Relaxed structures from a DFT study of CHCCHCC adsorbed on Mo(110)

They can include metastable forms and reference structures, such as a clean host or a free molecule. Learned potentials proposed many of the starting structures, and made any amorphous part.

A slab (C5H2Mo64), relaxed in rev-vdW-DF2 with the first 32 atoms held:
71
Lattice="10.9074 0 0 -3.6358 10.2836 0 0 0 22.5" pbc="T T F"
Mo 0 0 6
Mo 2.727 0 6
Mo 5.454 0 6
Mo 8.181 0 6
Mo -0.909 2.571 6
Mo 1.818 2.571 6
Mo 4.545 2.571 6
Mo 7.272 2.571 6
Mo -1.818 5.142 6
Mo 0.909 5.142 6
Mo 3.636 5.142 6
Mo 6.363 5.142 6
Mo -2.727 7.713 6
Mo 0 7.713 6
Mo 2.727 7.713 6
Mo 5.454 7.713 6
Mo 0.909 1.285 8.226
Mo 3.636 1.285 8.226
Mo 6.363 1.285 8.226
Mo 9.089 1.285 8.226
Mo 0 3.856 8.226
Mo 2.727 3.856 8.226
Mo 5.454 3.856 8.226
Mo 8.181 3.856 8.226
Mo -0.909 6.427 8.226
Mo 1.818 6.427 8.226
Mo 4.545 6.427 8.226
Mo 7.272 6.427 8.226
Mo -1.818 8.998 8.226
Mo 0.909 8.998 8.226
Mo 3.636 8.998 8.226
Mo 6.363 8.998 8.226
Mo 0.007 0.009 10.447
Mo 0.901 5.12 10.445
Mo -0.026 7.701 10.419
Mo 5.476 7.714 10.417
Mo 8.176 7.718 10.446
Mo 2.73 0.004 10.479
Mo 5.454 0.001 10.491
Mo 8.189 0.02 10.451
Mo -0.901 2.571 10.464
Mo 1.834 2.569 10.468
Mo 4.55 2.57 10.507
Mo 7.285 2.572 10.453
Mo 6.362 5.137 10.469
Mo 9.079 5.134 10.458
Mo 3.619 5.151 10.502
Mo 2.72 7.723 10.473
Mo 0.935 1.332 12.617
Mo 9.129 1.285 12.588
Mo 5.527 3.806 12.596
Mo 8.172 3.815 12.607
Mo 0.001 3.875 12.575
Mo -0.947 6.433 12.583
Mo 7.253 6.422 12.608
Mo 1.686 6.455 12.608
Mo -1.854 9 12.6
Mo 3.751 8.96 12.612
Mo 6.383 8.99 12.593
Mo 6.382 1.208 12.704
Mo 3.577 1.373 12.744
Mo 2.785 3.996 12.72
Mo 4.628 6.425 12.704
Mo 0.755 9 12.685
C 4.884 0.368 13.99
C 3.092 7.268 14.047
C 2.272 9.686 14.135
C 3.107 5.826 14.192
C 2.165 8.295 14.568
H 3.015 5.353 15.182
H 1.533 8.05 15.434

A slab (C5H2Mo64), relaxed in rev-vdW-DF2 with the first 32 atoms held:
71
Lattice="10.9074 0 0 -3.6358 10.2836 0 0 0 22.5" pbc="T T F"
Mo 0 0 6
Mo 2.727 0 6
Mo 5.454 0 6
Mo 8.181 0 6
Mo -0.909 2.571 6
Mo 1.818 2.571 6
Mo 4.545 2.571 6
Mo 7.272 2.571 6
Mo -1.818 5.142 6
Mo 0.909 5.142 6
Mo 3.636 5.142 6
Mo 6.363 5.142 6
Mo -2.727 7.713 6
Mo 0 7.713 6
Mo 2.727 7.713 6
Mo 5.454 7.713 6
Mo 0.909 1.285 8.226
Mo 3.636 1.285 8.226
Mo 6.363 1.285 8.226
Mo 9.089 1.285 8.226
Mo 0 3.856 8.226
Mo 2.727 3.856 8.226
Mo 5.454 3.856 8.226
Mo 8.181 3.856 8.226
Mo -0.909 6.427 8.226
Mo 1.818 6.427 8.226
Mo 4.545 6.427 8.226
Mo 7.272 6.427 8.226
Mo -1.818 8.998 8.226
Mo 0.909 8.998 8.226
Mo 3.636 8.998 8.226
Mo 6.363 8.998 8.226
Mo 1.814 2.544 10.445
Mo 0.875 5.116 10.405
Mo 6.37 5.15 10.442
Mo 5.455 -0.001 10.497
Mo 8.199 0.006 10.45
Mo 4.538 2.573 10.496
Mo 7.276 2.57 10.46
Mo 9.994 2.565 10.456
Mo 3.624 5.139 10.463
Mo 9.085 5.152 10.454
Mo -2.724 7.72 10.46
Mo 0.003 7.726 10.473
Mo 2.735 7.718 10.468
Mo 5.456 7.73 10.452
Mo -3.63 10.277 10.474
Mo -0.888 10.28 10.483
Mo 6.422 1.244 12.613
Mo 0.899 1.308 12.584
Mo 9.091 1.259 12.6
Mo 8.188 3.843 12.611
Mo -0.001 3.871 12.582
Mo 2.613 3.899 12.619
Mo -0.942 6.444 12.601
Mo 7.266 6.426 12.597
Mo 1.689 6.468 12.576
Mo -1.767 9.037 12.612
Mo 3.663 9.006 12.644
Mo 6.38 8.968 12.601
Mo 3.71 1.412 12.72
Mo 5.578 3.791 12.678
Mo 4.567 6.319 12.679
Mo 0.897 9.083 12.784
C 2.231 8.035 14.019
C 3.963 4.718 14.099
C 4.045 3.291 14.208
C 3.041 6.944 14.242
C 3.897 5.98 14.842
H 3.997 2.795 15.187
H 4.526 6.188 15.715

A slab (C5H2Mo64), relaxed in rev-vdW-DF2 with the first 32 atoms held:
71
Lattice="10.9074 0 0 -3.6358 10.2836 0 0 0 22.5" pbc="T T F"
Mo 0 0 6
Mo 2.727 0 6
Mo 5.454 0 6
Mo 8.181 0 6
Mo -0.909 2.571 6
Mo 1.818 2.571 6
Mo 4.545 2.571 6
Mo 7.272 2.571 6
Mo -1.818 5.142 6
Mo 0.909 5.142 6
Mo 3.636 5.142 6
Mo 6.363 5.142 6
Mo -2.727 7.713 6
Mo 0 7.713 6
Mo 2.727 7.713 6
Mo 5.454 7.713 6
Mo 0.909 1.285 8.226
Mo 3.636 1.285 8.226
Mo 6.363 1.285 8.226
Mo 9.089 1.285 8.226
Mo 0 3.856 8.226
Mo 2.727 3.856 8.226
Mo 5.454 3.856 8.226
Mo 8.181 3.856 8.226
Mo -0.909 6.427 8.226
Mo 1.818 6.427 8.226
Mo 4.545 6.427 8.226
Mo 7.272 6.427 8.226
Mo -1.818 8.998 8.226
Mo 0.909 8.998 8.226
Mo 3.636 8.998 8.226
Mo 6.363 8.998 8.226
Mo 0.013 0.029 10.445
Mo 7.26 2.544 10.434
Mo 3.61 5.114 10.428
Mo 6.34 5.109 10.439
Mo 0.024 7.734 10.44
Mo 5.446 7.721 10.45
Mo -2.697 7.753 10.421
Mo 2.739 0.013 10.475
Mo 1.798 2.581 10.486
Mo 4.54 2.559 10.476
Mo 9.981 2.584 10.489
Mo -1.814 5.142 10.454
Mo 0.891 5.156 10.496
Mo 2.743 7.702 10.491
Mo 1.837 10.271 10.485
Mo 4.558 10.278 10.49
Mo 7.336 6.505 12.472
Mo 0.879 1.304 12.603
Mo 3.644 1.285 12.601
Mo 6.389 1.279 12.615
Mo 9.077 1.278 12.622
Mo 5.441 3.808 12.602
Mo 2.7 3.876 12.6
Mo 1.811 6.41 12.622
Mo 4.548 6.367 12.624
Mo -1.786 9.016 12.566
Mo 0.927 8.973 12.615
Mo 6.387 9.043 12.648
Mo -0.06 3.883 12.722
Mo 8.144 3.855 12.661
Mo -0.883 6.439 12.688
Mo 3.65 8.972 12.791
C 5.06 7.953 14.017
C 8.144 5.531 14.165
C 6.056 6.966 14.173
C -1.483 4.885 14.274
C 7.313 6.563 14.776
H -1.091 4.612 15.266
H 7.797 7.273 15.464

A slab (C5H2Mo64), relaxed in rev-vdW-DF2 with the first 32 atoms held:
71
Lattice="10.9074 0 0 -3.6358 10.2836 0 0 0 22.5" pbc="T T F"
Mo 0 0 6
Mo 2.727 0 6
Mo 5.454 0 6
Mo 8.181 0 6
Mo -0.909 2.571 6
Mo 1.818 2.571 6
Mo 4.545 2.571 6
Mo 7.272 2.571 6
Mo -1.818 5.142 6
Mo 0.909 5.142 6
Mo 3.636 5.142 6
Mo 6.363 5.142 6
Mo -2.727 7.713 6
Mo 0 7.713 6
Mo 2.727 7.713 6
Mo 5.454 7.713 6
Mo 0.909 1.285 8.226
Mo 3.636 1.285 8.226
Mo 6.363 1.285 8.226
Mo 9.089 1.285 8.226
Mo 0 3.856 8.226
Mo 2.727 3.856 8.226
Mo 5.454 3.856 8.226
Mo 8.181 3.856 8.226
Mo -0.909 6.427 8.226
Mo 1.818 6.427 8.226
Mo 4.545 6.427 8.226
Mo 7.272 6.427 8.226
Mo -1.818 8.998 8.226
Mo 0.909 8.998 8.226
Mo 3.636 8.998 8.226
Mo 6.363 8.998 8.226
Mo 1.782 2.555 10.423
Mo 7.273 2.56 10.44
Mo -2.702 7.736 10.442
Mo 0.028 7.722 10.434
Mo 2.732 0.007 10.471
Mo 5.455 0.001 10.458
Mo 10.898 -0.001 10.457
Mo 4.514 2.569 10.482
Mo 9.988 2.574 10.461
Mo 0.911 5.134 10.466
Mo 3.642 5.14 10.471
Mo 6.372 5.144 10.51
Mo 9.074 5.158 10.481
Mo 2.74 7.703 10.463
Mo 5.466 7.723 10.463
Mo 4.542 10.28 10.453
Mo 0.905 1.304 12.598
Mo 3.637 1.268 12.587
Mo 6.383 1.29 12.605
Mo 9.079 1.296 12.604
Mo 0.03 3.821 12.615
Mo 5.497 3.769 12.615
Mo -0.87 6.421 12.628
Mo 1.757 6.461 12.622
Mo -1.841 9.02 12.568
Mo 0.916 8.982 12.592
Mo 3.637 8.987 12.604
Mo 6.351 9.014 12.614
Mo 8.229 3.832 12.731
Mo 2.677 3.87 12.669
Mo 4.467 6.451 12.675
Mo 7.255 6.521 12.703
C 3.923 4.661 14.065
C 8.811 5.585 14.165
C 7.501 5.072 14.305
C 5.109 5.109 14.42
C 6.334 5.641 14.88
H -1.488 5.912 15.034
H 6.364 6.388 15.683

A slab (C5H2Mo64), relaxed in rev-vdW-DF2 with the first 32 atoms held:
71
Lattice="10.9074 0 0 -3.6358 10.2836 0 0 0 22.5" pbc="T T F"
Mo 0 0 6
Mo 2.727 0 6
Mo 5.454 0 6
Mo 8.181 0 6
Mo -0.909 2.571 6
Mo 1.818 2.571 6
Mo 4.545 2.571 6
Mo 7.272 2.571 6
Mo -1.818 5.142 6
Mo 0.909 5.142 6
Mo 3.636 5.142 6
Mo 6.363 5.142 6
Mo -2.727 7.713 6
Mo 0 7.713 6
Mo 2.727 7.713 6
Mo 5.454 7.713 6
Mo 0.909 1.285 8.226
Mo 3.636 1.285 8.226
Mo 6.363 1.285 8.226
Mo 9.089 1.285 8.226
Mo 0 3.856 8.226
Mo 2.727 3.856 8.226
Mo 5.454 3.856 8.226
Mo 8.181 3.856 8.226
Mo -0.909 6.427 8.226
Mo 1.818 6.427 8.226
Mo 4.545 6.427 8.226
Mo 7.272 6.427 8.226
Mo -1.818 8.998 8.226
Mo 0.909 8.998 8.226
Mo 3.636 8.998 8.226
Mo 6.363 8.998 8.226
Mo 10.878 0.013 10.447
Mo -0.912 2.579 10.448
Mo 4.56 2.567 10.449
Mo 6.395 5.191 10.409
Mo 2.752 7.701 10.431
Mo 5.454 7.727 10.449
Mo -0.938 10.248 10.433
Mo 5.434 0.022 10.493
Mo 8.152 0.025 10.473
Mo 1.83 2.558 10.485
Mo 7.267 2.599 10.46
Mo -1.801 5.133 10.46
Mo 0.926 5.125 10.482
Mo 3.656 5.128 10.465
Mo -2.722 7.714 10.467
Mo 0 7.686 10.486
Mo 0.786 1.326 12.614
Mo 9.028 1.296 12.6
Mo 0.023 3.895 12.612
Mo 8.214 3.871 12.598
Mo 5.545 3.964 12.607
Mo 1.942 6.306 12.616
Mo 7.279 6.436 12.571
Mo 4.541 6.466 12.608
Mo 1.078 8.818 12.614
Mo -1.948 9.045 12.645
Mo 3.633 8.969 12.622
Mo 6.354 9.005 12.61
Mo 3.403 1.12 12.698
Mo 2.792 3.786 12.681
Mo -0.873 6.51 12.692
Mo 6.242 1.246 12.766
C 4.658 2.613 13.851
C -0.513 8.208 14.146
C -0.169 9.588 14.132
C 4.774 1.346 14.397
C 3.691 0.511 14.872
H -0.511 7.664 15.106
H 3 0.875 15.641
